Relaxed structures from a DFT study of Ga on Si's site at the Si core of the basal 30° Shockley partial in SiC (P63mc)

They can include metastable forms and reference structures, such as a clean host or a free molecule. Learned potentials proposed many of the starting structures, and made any amorphous part.

The defect in the dipole's cell (C448GaSi447, charge -1), relaxed in r2SCAN:
896
Lattice="19.1785 -20.1684 -0.681 18.2296 20.1684 0.7312 0 0 12.3107" pbc="T T T"
Si 11.869 0.265 0.046
Si 20.815 -2.201 0.13
C 15.394 -0.33 0.086
C 17.271 -17.957 0.195
Si 20.835 -17.333 0.197
C 20.888 -15.442 0.25
C 20.894 -5.354 0.239
Si 19.104 -4.729 0.227
C 19.047 -2.834 0.156
C 24.404 -2.804 0.167
Si 15.491 -2.219 0.192
Si 26.188 -2.157 0.195
C 15.553 -15.433 0.288
Si 19.113 -14.809 0.261
C 19.141 -12.913 0.291
C 24.501 -12.928 0.313
Si 15.585 -12.288 0.326
Si 20.925 -12.29 0.291
C 15.593 -10.402 0.325
C 20.932 -10.399 0.301
Si 17.369 -9.772 0.301
Si 22.714 -9.763 0.321
C 17.361 -7.879 0.283
C 22.704 -7.863 0.313
Si 15.582 -7.261 0.298
Si 20.919 -7.244 0.281
C 15.561 -5.375 0.271
C 26.271 -5.315 0.344
Si 13.782 -4.756 0.311
Si 24.469 -4.698 0.269
C 13.741 -2.863 0.275
Si 10.25 -2.319 0.337
C 13.807 -12.9 0.365
C 10.257 -10.39 0.428
C 26.287 -10.405 0.381
Si 12.037 -9.774 0.376
Si 28.071 -9.765 0.449
C 12.033 -7.892 0.356
Si 10.253 -7.286 0.418
Si 26.282 -7.214 0.384
C 10.249 -5.414 0.422
C 28.065 -7.857 0.474
Si 8.479 -4.785 0.496
Si 29.901 -4.695 0.529
C 8.487 -2.907 0.536
C 29.986 -2.842 0.515
C 31.681 -5.362 0.596
Si 8.667 0.247 0.592
C 3.222 -2.845 0.667
Si 4.998 -2.222 0.651
Si 31.74 -2.202 0.682
C 5.074 -0.328 0.749
C 31.879 -0.299 0.843
Si 3.325 0.312 0.778
Si 35.419 0.319 0.841
Si 30.141 0.354 0.935
C 3.426 2.202 0.874
Si 7.05 2.787 0.938
C 8.848 2.114 0.989
C 30.21 2.262 1.021
Si 33.738 2.843 0.965
C 7.09 4.684 0.995
Si 5.303 5.338 0.964
Si 7.112 7.861 1.039
Si 28.482 2.972 1.145
Si 10.698 5.297 1.121
Si 32.018 5.376 1.071
C 10.69 7.211 1.123
C 28.491 4.832 1.164
Si 26.71 5.42 1.242
C 26.708 7.299 1.233
Si 12.472 7.854 1.205
Si 28.488 7.904 1.174
C 12.465 9.752 1.215
Si 24.926 10.398 1.228
C 24.929 12.28 1.224
Si 12.474 12.923 1.248
C 24.996 2.253 1.317
C 12.497 4.683 1.258
C 23.181 4.753 1.323
Si 16.077 5.349 1.327
Si 21.405 5.371 1.343
C 16.052 7.245 1.283
C 21.383 7.264 1.31
Si 17.828 7.876 1.304
Si 23.154 7.896 1.285
C 17.818 9.764 1.293
C 23.149 9.776 1.266
Si 14.249 10.389 1.261
Si 19.596 10.399 1.293
C 14.256 12.286 1.282
C 19.604 12.292 1.3
Si 17.827 12.915 1.309
Si 23.158 12.908 1.27
C 17.855 14.804 1.34
C 23.175 14.791 1.301
Si 16.081 15.439 1.34
Si 21.41 15.43 1.338
Si 25.08 0.348 1.439
C 14.34 2.189 1.422
C 19.705 2.215 1.428
Si 12.524 2.786 1.353
Si 17.918 2.836 1.426
Si 23.225 2.863 1.372
C 17.865 4.725 1.358
C 16.137 17.334 1.402
Si 17.922 17.963 1.419
C 23.341 -0.297 1.525
Si 19.807 0.319 1.534
C 18.005 19.859 1.498
C 18.058 -0.322 1.574
Si 14.452 0.298 1.6
C 19.932 -17.959 1.722
Si 18.166 -17.33 1.741
C 16.392 -2.846 1.731
C 21.721 -2.823 1.692
Si 18.149 -2.21 1.684
Si 23.496 -2.185 1.685
C 12.663 -0.352 1.694
C 18.216 -15.439 1.795
Si 16.446 -14.806 1.826
Si 21.792 -14.815 1.798
C 21.819 -12.917 1.828
Si 18.252 -12.29 1.835
Si 23.606 -12.294 1.849
C 18.26 -10.401 1.839
Si 20.039 -9.768 1.837
C 14.694 -7.88 1.846
C 20.03 -7.872 1.822
Si 18.248 -7.252 1.815
C 18.224 -5.365 1.778
C 23.578 -5.336 1.815
Si 16.441 -4.739 1.791
Si 21.781 -4.717 1.772
C 27.086 -2.76 1.775
Si 12.828 -2.234 1.807
C 16.472 -12.912 1.856
Si 12.924 -12.275 1.915
C 12.928 -10.396 1.907
C 23.609 -10.398 1.866
Si 14.703 -9.771 1.867
Si 25.393 -9.759 1.911
C 25.385 -7.851 1.915
Si 12.913 -7.266 1.883
Si 23.598 -7.229 1.857
C 12.894 -5.379 1.867
Si 11.114 -4.759 1.944
Si 27.172 -4.646 1.888
Si 9.364 -9.775 1.976
C 9.362 -7.898 1.962
Si 7.589 -7.277 2.022
Si 28.964 -7.207 2.031
C 7.598 -5.401 2.046
C 28.973 -5.306 2.046
C 11.067 -2.832 1.951
Si 5.838 -4.751 2.106
Si 7.665 -2.26 2.117
Ga 29.032 -2.155 2.142
Si 32.578 -4.721 2.16
C 5.877 -2.857 2.164
C 32.632 -2.826 2.23
Si 2.348 -2.209 2.217
C 7.827 -0.368 2.195
Si 34.425 -2.203 2.268
C 2.421 -0.314 2.295
Si 0.667 0.318 2.318
Si 6.025 0.287 2.278
C 34.523 -0.306 2.369
Si 32.758 0.324 2.409
Si 27.646 0.562 2.361
C 6.126 2.174 2.445
Si 4.344 2.819 2.43
C 29.293 -0.185 2.486
C 32.846 2.22 2.5
C 4.395 4.712 2.487
Si 9.781 2.727 2.619
Si 31.092 2.865 2.569
C 9.791 4.645 2.625
C 31.128 4.758 2.617
Si 8.001 5.31 2.558
C 8.008 7.221 2.583
C 27.611 2.387 2.707
Si 29.371 5.419 2.696
C 29.377 7.299 2.705
Si 9.792 7.851 2.651
C 9.787 9.754 2.677
Si 11.568 10.396 2.744
Si 25.85 2.923 2.826
C 25.823 4.798 2.8
Si 13.395 5.33 2.799
Si 24.053 5.398 2.845
C 13.375 7.23 2.76
C 24.041 7.284 2.821
Si 15.154 7.866 2.81
Si 20.494 7.884 2.846
Si 25.817 7.903 2.778
C 15.145 9.757 2.807
C 20.486 9.77 2.83
C 25.815 9.778 2.759
Si 16.925 10.394 2.829
Si 22.262 10.402 2.81
C 11.568 12.3 2.771
C 16.933 12.29 2.843
C 22.268 12.29 2.812
Si 15.152 12.916 2.831
Si 20.495 12.914 2.84
C 11.607 2.135 2.896
C 22.355 2.23 2.931
Si 15.239 2.824 2.95
C 15.191 4.713 2.867
C 20.526 4.736 2.894
Si 18.746 5.36 2.89
C 18.721 7.255 2.85
C 15.181 14.807 2.863
C 20.518 14.801 2.871
Si 18.749 15.436 2.889
C 18.798 17.329 2.947
C 26.054 -0.244 2.991
Si 22.448 0.333 3.045
C 17.037 2.206 2.975
Si 20.578 2.846 2.952
C 15.403 -0.334 3.131
C 20.697 -0.311 3.092
Si 17.15 0.31 3.088
C 19.046 -2.834 3.238
Si 20.812 -2.2 3.212
C 17.271 -17.956 3.272
Si 20.836 -17.334 3.272
C 20.889 -15.443 3.327
Si 19.113 -14.81 3.338
C 15.562 -5.376 3.345
C 20.893 -5.354 3.318
Si 19.104 -4.729 3.306
C 13.742 -2.867 3.332
C 24.426 -2.786 3.266
Si 15.491 -2.223 3.257
Si 26.226 -2.126 3.258
Si 11.792 0.255 3.295
C 15.554 -15.433 3.365
C 13.808 -12.9 3.443
C 19.141 -12.914 3.369
C 24.5 -12.924 3.39
Si 15.586 -12.288 3.402
Si 20.925 -12.29 3.368
C 15.593 -10.402 3.4
C 20.932 -10.399 3.378
Si 17.369 -9.772 3.378
Si 22.714 -9.763 3.399
C 12.033 -7.892 3.434
C 17.362 -7.879 3.359
C 22.704 -7.864 3.392
Si 15.583 -7.261 3.375
Si 20.918 -7.244 3.359
C 26.276 -5.305 3.43
Si 13.783 -4.758 3.384
Si 24.477 -4.687 3.352
C 10.256 -10.388 3.506
C 26.288 -10.405 3.459
Si 12.037 -9.774 3.452
Si 28.071 -9.764 3.525
Si 10.253 -7.287 3.486
Si 26.284 -7.208 3.465
C 10.248 -5.416 3.492
C 28.066 -7.855 3.55
Si 8.476 -4.791 3.585
Si 29.9 -4.679 3.633
C 8.474 -2.918 3.646
Si 10.229 -2.317 3.598
C 31.678 -5.357 3.675
C 3.222 -2.845 3.738
Si 5 -2.222 3.72
C 29.998 -2.825 3.784
Si 31.751 -2.193 3.793
C 5.084 -0.327 3.793
Si 3.329 0.311 3.835
Si 8.594 0.262 3.841
C 31.87 -0.29 3.946
Si 35.422 0.32 3.919
C 3.429 2.201 3.949
Si 30.111 0.373 4.018
Si 7.036 2.803 4.023
Si 33.738 2.845 4.042
Si 5.3 5.343 4.042
C 8.812 2.138 4.085
C 30.213 2.262 4.124
C 7.082 4.694 4.075
Si 32.019 5.377 4.15
Si 7.111 7.862 4.116
C 10.218 -0.507 4.16
Si 28.476 2.931 4.23
C 28.486 4.809 4.248
Si 10.7 5.298 4.196
C 10.691 7.211 4.199
C 12.503 4.688 4.329
Si 26.712 5.416 4.32
C 26.709 7.297 4.311
Si 12.473 7.854 4.282
Si 28.487 7.906 4.252
C 12.465 9.753 4.292
C 23.149 9.777 4.344
Si 14.248 10.391 4.339
Si 24.927 10.399 4.305
C 24.929 12.282 4.3
Si 12.472 12.926 4.324
Si 23.159 12.908 4.346
C 24.996 2.263 4.391
Si 12.537 2.796 4.425
Si 23.225 2.864 4.447
C 17.864 4.724 4.437
C 23.181 4.755 4.4
Si 16.076 5.348 4.406
Si 21.405 5.372 4.42
C 16.052 7.244 4.361
C 21.383 7.265 4.387
Si 17.828 7.876 4.382
Si 23.154 7.896 4.362
C 17.818 9.764 4.37
Si 19.596 10.399 4.371
C 14.255 12.288 4.36
C 19.604 12.292 4.378
Si 17.827 12.915 4.387
C 17.855 14.804 4.419
C 23.175 14.792 4.374
Si 16.081 15.439 4.417
Si 21.41 15.431 4.413
Si 25.116 0.366 4.495
C 14.357 2.191 4.494
C 19.702 2.215 4.507
Si 17.916 2.835 4.505
C 16.137 17.334 4.48
Si 17.922 17.963 4.496
C 23.36 -0.287 4.588
Si 19.797 0.319 4.614
C 18.006 19.859 4.577
C 18.04 -0.32 4.654
Si 14.537 0.297 4.662
C 19.935 -17.96 4.799
Si 18.167 -17.331 4.819
Si 21.783 -4.716 4.849
C 16.381 -2.842 4.81
C 21.724 -2.82 4.771
Si 18.142 -2.209 4.763
Si 23.498 -2.174 4.761
C 12.847 -0.367 4.75
C 18.217 -15.439 4.873
Si 16.446 -14.806 4.904
Si 21.789 -14.812 4.876
C 16.471 -12.911 4.934
C 21.817 -12.914 4.906
Si 18.252 -12.29 4.913
Si 23.606 -12.294 4.928
C 18.259 -10.401 4.917
C 23.609 -10.398 4.945
Si 14.707 -9.777 4.945
Si 20.038 -9.768 4.914
C 14.705 -7.893 4.924
C 20.028 -7.872 4.9
Si 18.246 -7.252 4.892
Si 23.598 -7.229 4.933
C 12.927 -5.418 4.944
C 18.22 -5.364 4.856
C 23.578 -5.336 4.89
Si 16.436 -4.737 4.87
C 27.201 -2.733 4.885
Si 12.873 -2.261 4.881
Si 12.925 -12.274 4.993
C 12.929 -10.395 4.985
Si 25.394 -9.759 4.989
C 9.365 -7.89 5.041
C 25.386 -7.85 4.994
Si 12.93 -7.286 4.961
Si 11.154 -4.838 5.018
Si 27.19 -4.656 4.971
C 11.167 -3.009 5.02
Si 9.366 -9.771 5.054
Si 7.588 -7.279 5.102
Si 28.963 -7.221 5.109
C 7.59 -5.406 5.126
C 28.971 -5.327 5.129
Si 5.829 -4.757 5.184
Si 32.584 -4.719 5.236
C 5.844 -2.87 5.243
Si 7.602 -2.252 5.199
Si 29.043 -2.153 5.224
C 32.66 -2.826 5.317
Si 2.355 -2.209 5.294
C 7.615 -0.358 5.296
Si 34.441 -2.201 5.351
C 2.44 -0.314 5.371
C 34.535 -0.305 5.447
Si 0.675 0.317 5.395
Si 5.929 0.303 5.369
C 29.17 -0.258 5.528
Si 32.777 0.33 5.477
C 6.102 2.188 5.525
Si 4.333 2.831 5.51
C 32.853 2.224 5.58
Si 31.1 2.871 5.648
C 4.389 4.72 5.565
Si 8.003 5.311 5.635
Si 9.8 2.74 5.687
C 9.797 4.652 5.701
C 31.131 4.761 5.697
C 8.008 7.221 5.661
Si 9.793 7.851 5.729
C 27.592 2.374 5.781
Si 29.373 5.422 5.766
C 13.374 7.228 5.838
C 29.378 7.3 5.78
C 9.787 9.754 5.755
C 25.816 9.78 5.837
Si 11.569 10.395 5.822
C 11.569 12.299 5.849
C 10.244 -0.516 5.899
Si 25.839 2.926 5.9
C 15.189 4.712 5.948
C 25.822 4.799 5.879
Si 13.393 5.326 5.88
Si 24.052 5.399 5.923
C 18.721 7.255 5.928
C 24.042 7.285 5.899
Si 15.153 7.866 5.888
Si 20.494 7.884 5.924
Si 25.818 7.903 5.855
C 15.144 9.757 5.884
C 20.486 9.77 5.908
Si 16.925 10.394 5.907
Si 22.262 10.402 5.888
C 16.933 12.29 5.921
C 22.269 12.292 5.889
Si 15.153 12.916 5.908
Si 20.496 12.915 5.917
C 15.183 14.806 5.941
C 20.52 14.802 5.949
C 25.949 -0.285 6.046
C 11.638 2.153 5.955
C 22.358 2.23 6.008
Si 15.236 2.823 6.03
Si 20.579 2.846 6.03
C 20.528 4.736 5.971
Si 18.746 5.36 5.967
Si 18.751 15.437 5.967
C 18.801 17.331 6.025
Si 22.458 0.335 6.113
Si 27.595 0.551 6.143
C 17.034 2.206 6.057
C 15.394 -0.33 6.242
C 20.705 -0.311 6.165
Si 11.869 0.265 6.201
Si 17.145 0.311 6.186
C 19.047 -2.834 6.313
C 24.429 -2.8 6.336
Si 15.49 -2.219 6.348
Si 20.814 -2.2 6.288
Si 26.213 -2.14 6.34
C 17.273 -17.956 6.351
Si 20.835 -17.333 6.352
C 15.554 -15.432 6.444
C 20.888 -15.442 6.405
Si 19.113 -14.809 6.416
C 19.141 -12.913 6.446
Si 20.925 -12.29 6.446
C 17.361 -7.879 6.438
Si 20.918 -7.244 6.436
C 15.561 -5.375 6.426
C 20.893 -5.354 6.395
Si 19.104 -4.729 6.383
Si 24.473 -4.695 6.428
C 13.74 -2.863 6.431
C 13.807 -12.9 6.522
C 24.501 -12.928 6.468
Si 15.586 -12.288 6.482
C 15.593 -10.402 6.481
C 20.932 -10.399 6.456
C 26.287 -10.406 6.537
Si 12.037 -9.774 6.532
Si 17.369 -9.772 6.457
Si 22.714 -9.762 6.476
C 12.033 -7.892 6.512
C 22.704 -7.862 6.469
Si 15.582 -7.261 6.453
Si 26.284 -7.209 6.543
C 26.278 -5.3 6.507
Si 13.781 -4.756 6.466
Si 10.249 -2.319 6.492
C 10.257 -10.39 6.584
Si 28.07 -9.767 6.604
C 28.065 -7.859 6.629
Si 10.253 -7.286 6.573
C 10.249 -5.413 6.577
Si 8.479 -4.785 6.652
Si 29.892 -4.693 6.696
C 8.486 -2.907 6.691
Si 8.667 0.247 6.747
C 31.674 -5.349 6.751
C 3.222 -2.845 6.822
C 29.942 -2.798 6.776
Si 4.999 -2.222 6.806
Si 31.757 -2.193 6.85
C 5.075 -0.328 6.904
Si 3.325 0.312 6.934
C 31.885 -0.295 7
Si 35.423 0.321 6.998
C 3.426 2.202 7.029
Si 30.144 0.343 7.072
C 8.848 2.114 7.144
Si 7.05 2.787 7.093
Si 33.74 2.845 7.121
Si 5.303 5.338 7.119
C 30.205 2.246 7.187
C 7.09 4.684 7.151
Si 32.019 5.377 7.229
Si 7.112 7.861 7.194
Si 28.481 2.969 7.3
C 28.491 4.828 7.321
Si 10.698 5.297 7.277
C 10.69 7.211 7.278
Si 28.488 7.904 7.33
C 12.497 4.683 7.413
Si 26.711 5.418 7.397
C 16.052 7.245 7.439
C 26.709 7.298 7.388
Si 12.472 7.854 7.36
Si 23.154 7.895 7.44
C 12.465 9.753 7.37
C 17.818 9.765 7.448
C 23.15 9.776 7.422
Si 14.248 10.392 7.417
Si 19.596 10.399 7.448
Si 24.926 10.398 7.384
C 14.253 12.291 7.437
C 24.929 12.28 7.379
Si 12.471 12.927 7.402
Si 23.159 12.908 7.426
C 24.998 2.252 7.472
Si 12.524 2.786 7.509
Si 23.225 2.863 7.527
C 17.865 4.726 7.514
C 23.182 4.753 7.478
Si 16.077 5.35 7.483
Si 21.405 5.371 7.498
C 21.384 7.264 7.465
Si 17.828 7.876 7.46
C 19.604 12.292 7.456
Si 17.828 12.915 7.464
C 17.856 14.804 7.496
C 23.175 14.791 7.457
Si 16.082 15.439 7.495
Si 21.411 15.43 7.493
Si 25.076 0.349 7.592
C 14.34 2.189 7.577
C 19.705 2.216 7.583
Si 17.918 2.837 7.582
C 16.143 17.334 7.561
Si 17.926 17.963 7.576
C 18.057 -0.321 7.729
C 23.341 -0.297 7.68
Si 19.806 0.32 7.689
C 18.007 19.859 7.654
C 21.726 -2.823 7.847
Si 18.147 -2.21 7.84
Si 23.502 -2.183 7.841
C 12.662 -0.352 7.849
Si 14.452 0.298 7.755
C 19.933 -17.959 7.878
Si 18.167 -17.329 7.897
C 18.223 -5.365 7.933
Si 16.44 -4.739 7.947
Si 21.781 -4.718 7.927
C 16.39 -2.846 7.886
C 18.217 -15.439 7.951
Si 16.447 -14.805 7.982
Si 21.792 -14.816 7.953
C 16.472 -12.912 8.011
C 21.819 -12.917 7.983
Si 18.252 -12.29 7.99
Si 23.606 -12.294 8.004
C 18.26 -10.402 7.994
C 23.609 -10.398 8.021
Si 14.702 -9.771 8.022
Si 20.039 -9.768 7.992
C 14.694 -7.88 8.002
C 20.029 -7.873 7.977
Si 12.913 -7.266 8.039
Si 18.247 -7.253 7.97
Si 23.597 -7.23 8.012
C 12.894 -5.379 8.022
C 23.578 -5.336 7.969
C 27.204 -2.721 7.965
Si 12.828 -2.234 7.962
Si 12.925 -12.274 8.071
C 12.927 -10.396 8.062
Si 9.364 -9.775 8.131
Si 25.393 -9.76 8.066
C 9.362 -7.899 8.118
C 25.385 -7.85 8.07
Si 11.113 -4.758 8.099
Si 27.19 -4.653 8.053
C 11.067 -2.832 8.106
Si 7.589 -7.277 8.178
Si 28.963 -7.222 8.186
C 7.598 -5.401 8.201
C 28.974 -5.32 8.202
Si 5.838 -4.751 8.261
Si 32.58 -4.72 8.316
C 5.877 -2.857 8.319
Si 7.665 -2.26 8.273
Si 29.054 -2.159 8.301
C 32.639 -2.824 8.388
Si 2.35 -2.209 8.373
Si 34.435 -2.202 8.425
C 7.827 -0.368 8.351
Si 6.026 0.287 8.433
C 2.422 -0.314 8.45
C 34.524 -0.305 8.525
Si 0.668 0.318 8.474
Si 27.636 0.548 8.506
C 29.275 -0.29 8.618
Si 32.762 0.327 8.564
C 6.126 2.174 8.6
Si 4.344 2.819 8.585
C 4.395 4.712 8.643
C 32.848 2.22 8.656
Si 31.093 2.86 8.727
Si 8.001 5.309 8.714
C 8.008 7.22 8.738
Si 9.781 2.727 8.774
C 9.791 4.645 8.78
C 31.127 4.753 8.773
Si 9.793 7.85 8.806
C 9.787 9.753 8.832
C 27.62 2.37 8.864
Si 29.371 5.417 8.853
C 13.375 7.23 8.915
C 29.378 7.297 8.86
Si 25.818 7.902 8.933
C 25.815 9.777 8.915
Si 11.569 10.395 8.899
C 11.569 12.3 8.926
Si 25.852 2.915 8.982
C 15.191 4.713 9.022
C 20.527 4.736 9.049
C 25.828 4.791 8.955
Si 13.395 5.33 8.954
Si 18.746 5.36 9.045
Si 24.055 5.395 9.001
C 18.721 7.255 9.005
C 24.043 7.282 8.977
Si 15.154 7.867 8.965
Si 20.494 7.883 9.002
C 15.144 9.758 8.962
C 20.486 9.77 8.985
Si 16.925 10.395 8.984
Si 22.262 10.401 8.965
C 16.933 12.291 8.998
C 22.268 12.29 8.967
Si 15.152 12.917 8.986
Si 20.496 12.914 8.995
C 15.18 14.808 9.018
C 20.519 14.801 9.026
Si 18.751 15.436 9.044
C 26.052 -0.248 9.145
C 11.607 2.135 9.051
C 17.037 2.206 9.13
C 22.355 2.23 9.086
Si 15.239 2.824 9.105
Si 20.577 2.846 9.108
C 18.802 17.329 9.103
C 20.697 -0.311 9.246
Si 17.15 0.31 9.243
Si 22.447 0.333 9.2
C 15.403 -0.335 9.286
C 17.272 -17.956 9.427
Si 20.836 -17.334 9.428
C 19.045 -2.834 9.391
C 24.443 -2.789 9.412
Si 15.49 -2.223 9.413
Si 20.811 -2.2 9.365
Si 26.239 -2.122 9.435
C 15.555 -15.433 9.52
C 20.889 -15.443 9.483
Si 19.114 -14.81 9.494
C 19.141 -12.914 9.524
C 24.499 -12.925 9.546
Si 20.925 -12.29 9.524
C 20.931 -10.399 9.534
Si 17.369 -9.772 9.534
C 17.361 -7.879 9.514
C 22.703 -7.865 9.546
Si 15.583 -7.261 9.531
Si 20.917 -7.245 9.514
C 15.562 -5.376 9.5
C 20.892 -5.355 9.472
Si 13.783 -4.758 9.539
Si 19.103 -4.729 9.461
Si 24.478 -4.691 9.505
C 13.741 -2.867 9.488
Si 11.792 0.254 9.45
C 13.808 -12.9 9.598
Si 15.586 -12.287 9.557
C 15.593 -10.402 9.555
C 26.287 -10.407 9.614
Si 12.037 -9.774 9.608
Si 22.713 -9.764 9.554
C 12.033 -7.892 9.589
Si 10.253 -7.287 9.641
Si 26.284 -7.212 9.619
C 10.248 -5.416 9.647
C 26.279 -5.303 9.582
C 10.256 -10.389 9.661
Si 28.07 -9.768 9.68
C 28.065 -7.861 9.704
Si 8.476 -4.791 9.74
C 31.673 -5.35 9.83
Si 29.89 -4.697 9.779
C 8.474 -2.918 9.802
C 29.933 -2.803 9.836
Si 10.229 -2.317 9.753
C 3.223 -2.845 9.894
Si 5 -2.222 9.876
Si 31.748 -2.191 9.935
C 5.084 -0.327 9.948
Si 3.33 0.311 9.991
Si 8.594 0.262 9.997
C 31.861 -0.294 10.094
Si 35.423 0.32 10.075
C 3.429 2.201 10.104
Si 30.099 0.349 10.175
C 8.812 2.138 10.24
Si 7.036 2.802 10.178
Si 33.74 2.845 10.198
C 7.082 4.694 10.23
Si 5.3 5.343 10.198
C 10.218 -0.507 10.315
C 30.207 2.242 10.269
Si 32.02 5.377 10.304
Si 7.111 7.86 10.271
Si 28.475 2.923 10.39
C 28.487 4.803 10.403
Si 10.7 5.297 10.351
C 10.69 7.21 10.354
Si 12.473 7.853 10.437
Si 28.488 7.906 10.407
C 12.465 9.752 10.448
C 24.997 2.26 10.546
C 12.503 4.687 10.484
Si 26.713 5.412 10.476
C 16.052 7.244 10.516
C 21.384 7.264 10.542
C 26.71 7.295 10.466
Si 17.828 7.876 10.537
Si 23.154 7.895 10.517
C 17.818 9.764 10.525
C 23.15 9.776 10.499
Si 14.248 10.391 10.494
Si 19.596 10.398 10.526
Si 24.927 10.399 10.46
C 14.253 12.29 10.515
C 19.604 12.291 10.533
C 24.929 12.281 10.455
Si 12.47 12.926 10.481
Si 17.828 12.915 10.542
Si 23.159 12.908 10.501
C 23.175 14.792 10.529
C 14.357 2.191 10.649
Si 12.537 2.796 10.58
Si 23.226 2.863 10.603
C 17.864 4.724 10.592
C 23.182 4.753 10.555
Si 16.076 5.348 10.561
Si 21.405 5.372 10.575
C 17.856 14.804 10.573
Si 16.083 15.439 10.573
Si 21.411 15.431 10.568
C 16.143 17.333 10.634
C 23.359 -0.29 10.739
Si 25.114 0.364 10.656
C 19.703 2.215 10.662
Si 17.916 2.834 10.66
Si 17.926 17.963 10.651
C 18.006 19.859 10.732
C 18.04 -0.32 10.809
Si 14.537 0.297 10.817
Si 19.797 0.319 10.769
C 21.723 -2.821 10.918
Si 18.142 -2.209 10.918
Si 23.497 -2.178 10.91
C 12.847 -0.367 10.906
C 19.935 -17.96 10.955
Si 18.167 -17.331 10.975
C 18.217 -15.44 11.028
Si 21.789 -14.812 11.032
Si 18.246 -7.252 11.048
C 18.22 -5.364 11.012
C 23.577 -5.339 11.041
Si 16.436 -4.737 11.025
Si 21.782 -4.717 11.002
C 16.38 -2.843 10.965
C 27.192 -2.735 11.046
Si 12.873 -2.261 11.036
Si 16.446 -14.806 11.06
C 16.471 -12.911 11.089
C 21.817 -12.915 11.061
Si 12.925 -12.274 11.147
Si 18.252 -12.29 11.068
Si 23.606 -12.294 11.083
C 12.929 -10.395 11.14
C 18.259 -10.401 11.072
C 23.609 -10.399 11.1
Si 14.707 -9.777 11.1
Si 20.038 -9.768 11.07
Si 25.393 -9.761 11.143
C 14.705 -7.893 11.079
C 20.028 -7.872 11.055
C 25.385 -7.854 11.145
Si 12.93 -7.286 11.116
Si 23.597 -7.232 11.087
C 12.927 -5.418 11.099
Si 27.187 -4.66 11.132
Si 9.366 -9.771 11.209
C 9.365 -7.891 11.196
Si 11.154 -4.838 11.173
C 11.167 -3.009 11.175
Si 7.588 -7.279 11.257
Si 28.962 -7.225 11.263
C 7.59 -5.406 11.281
C 28.969 -5.333 11.275
Si 5.829 -4.757 11.339
Si 32.584 -4.721 11.395
C 5.845 -2.87 11.399
Si 7.602 -2.252 11.355
Si 29.035 -2.159 11.381
C 32.656 -2.828 11.455
Si 2.355 -2.209 11.45
Si 34.438 -2.202 11.498
C 7.615 -0.358 11.451
C 2.44 -0.314 11.526
Si 5.929 0.303 11.524
C 34.53 -0.305 11.599
Si 0.675 0.317 11.551
Si 32.77 0.327 11.635
C 29.164 -0.264 11.684
C 6.102 2.188 11.68
C 32.851 2.222 11.731
Si 4.333 2.831 11.666
C 4.389 4.72 11.721
Si 9.8 2.74 11.842
Si 31.098 2.869 11.798
C 31.131 4.76 11.846
Si 8.002 5.31 11.791
C 8.008 7.22 11.816
C 27.591 2.368 11.938
C 9.797 4.652 11.857
Si 29.373 5.421 11.921
C 29.378 7.299 11.934
Si 9.793 7.85 11.884
C 9.787 9.753 11.91
C 25.822 4.797 12.034
Si 13.393 5.326 12.035
C 13.374 7.228 11.994
Si 15.153 7.865 12.043
Si 25.818 7.903 12.01
C 15.144 9.757 12.039
C 25.816 9.779 11.992
Si 11.569 10.394 11.977
Si 22.262 10.402 12.043
C 11.569 12.297 12.004
C 22.269 12.291 12.044
C 10.245 -0.516 12.055
C 11.638 2.153 12.11
Si 25.839 2.924 12.058
C 15.189 4.712 12.103
C 20.528 4.735 12.126
Si 18.747 5.36 12.122
Si 24.052 5.398 12.079
C 18.721 7.254 12.083
C 24.042 7.284 12.054
Si 20.494 7.884 12.079
C 20.486 9.77 12.063
Si 16.925 10.394 12.062
C 16.933 12.289 12.075
Si 15.153 12.915 12.064
Si 20.496 12.915 12.073
C 15.183 14.805 12.095
C 20.52 14.802 12.104
Si 18.751 15.436 12.122
C 25.942 -0.291 12.201
C 17.034 2.206 12.212
C 22.359 2.229 12.163
Si 15.236 2.823 12.185
Si 20.58 2.845 12.185
C 18.802 17.331 12.181
C 20.705 -0.312 12.319
Si 17.145 0.311 12.341
Si 22.459 0.333 12.269
Si 27.59 0.542 12.31
